Relaxed crystal structures

Y2Te3 (R-3m), no spin, relaxed in r2SCAN+rVV10:
{"group": "R-3m", "cell": {"a": 4.365, "c": 31.415}, "sites": [["Te", "3a", 0, 0, 0], ["Y", "6c", 0, 0, 0.3969], ["Te", "6c", 0, 0, 0.2196]]}

Y4GeTe4 (P-3m1), relaxed in r2SCAN+rVV10:
{"group": "P-3m1", "cell": {"a": 4.298, "c": 17.579}, "sites": [["Ge", "1a", 0, 0, 0], ["Y", "2d", "1/3", "2/3", 0.0869], ["Te", "2d", "1/3", "2/3", 0.8005], ["Y", "2c", 0, 0, 0.314], ["Te", "2d", "1/3", "2/3", 0.4059]]}

YGeTe3 (R-3), relaxed in r2SCAN+rVV10:
{"group": "R-3", "cell": {"a": 7.316, "c": 21.732}, "sites": [["Y", "6c", 0, 0, 0.3333], ["Ge", "6c", 0, 0, 0.0554], ["Te", "18f", 0.3387, -0.0004, 0.0897]]}

ThTe2 (P-3m1), no spin, relaxed in r2SCAN+rVV10:
{"group": "P-3m1", "cell": {"a": 4.507, "c": 6.825}, "sites": [["Th", "1a", 0, 0, 0], ["Te", "2d", "1/3", "2/3", 0.2574]]}

Th2GeTe2 (R-3m), relaxed in r2SCAN+rVV10:
{"group": "R-3m", "cell": {"a": 4.388, "c": 31.162}, "sites": [["Ge", "3a", 0, 0, 0], ["Th", "6c", 0, 0, 0.3897], ["Te", "6c", 0, 0, 0.2187]]}

Ge2W5As2Te10 (P-6m2), relaxed in r2SCAN+rVV10:
{"group": "P-6m2", "cell": {"a": 3.586, "c": 43.393}, "sites": [["Ge", "2h", "1/3", "2/3", 0.0281], ["As", "2i", "2/3", "1/3", 0.0555], ["Te", "2h", "1/3", "2/3", 0.1336], ["W", "2i", "2/3", "1/3", 0.1747], ["Te", "2h", "1/3", "2/3", 0.2157], ["Te", "2i", "2/3", "1/3", 0.2963], ["W", "2h", "1/3", "2/3", 0.3373], ["Te", "2i", "2/3", "1/3", 0.3784], ["Te", "2h", "1/3", "2/3", 0.4589], ["W", "1f", "2/3", "1/3", 0.5]]}

Y2Th2GeTe5 (P2/m), relaxed in r2SCAN+rVV10:
{"group": "P2/m", "cell": {"a": 7.631, "b": 4.375, "c": 10.668, "beta": 103.48}, "sites": [["Ge", "1a", 0, 0, 0], ["Te", "1e", 0.5, 0.5, 0], ["Th", "2n", 0.9069, 0.5, 0.1765], ["Y", "2m", 0.3763, 0, 0.179], ["Te", "2m", 0.7648, 0, 0.3347], ["Te", "2n", 0.2885, 0.5, 0.3465]]}

Ge2W5As2Te10 (P3m1), relaxed in r2SCAN+rVV10:
{"group": "P3m1", "cell": {"a": 3.588, "c": 43.362}, "sites": [["Ge", "1a", 0, 0, 0.0281], ["Ge", "1a", 0, 0, 0.9721], ["As", "1b", "1/3", "2/3", 0.0555], ["As", "1c", "2/3", "1/3", 0.9447], ["Te", "1a", 0, 0, 0.1328], ["W", "1b", "1/3", "2/3", 0.1739], ["Te", "1a", 0, 0, 0.215], ["Te", "1b", "1/3", "2/3", 0.2956], ["W", "1a", 0, 0, 0.3367], ["Te", "1b", "1/3", "2/3", 0.3777], ["Te", "1a", 0, 0, 0.4583], ["W", "1b", "1/3", "2/3", 0.4994], ["Te", "1a", 0, 0, 0.5405], ["Te", "1b", "1/3", "2/3", 0.6211], ["W", "1a", 0, 0, 0.6621], ["Te", "1b", "1/3", "2/3", 0.7032], ["Te", "1a", 0, 0, 0.7838], ["W", "1b", "1/3", "2/3", 0.8249], ["Te", "1a", 0, 0, 0.8659]]}

WTe2 (P63/mmc), no spin, relaxed in r2SCAN+rVV10:
{"group": "P6_3/mmc", "cell": {"a": 3.539, "c": 14.211}, "sites": [["W", "2c", "1/3", "2/3", 0.25], ["Te", "4f", "1/3", "2/3", 0.6234]]}
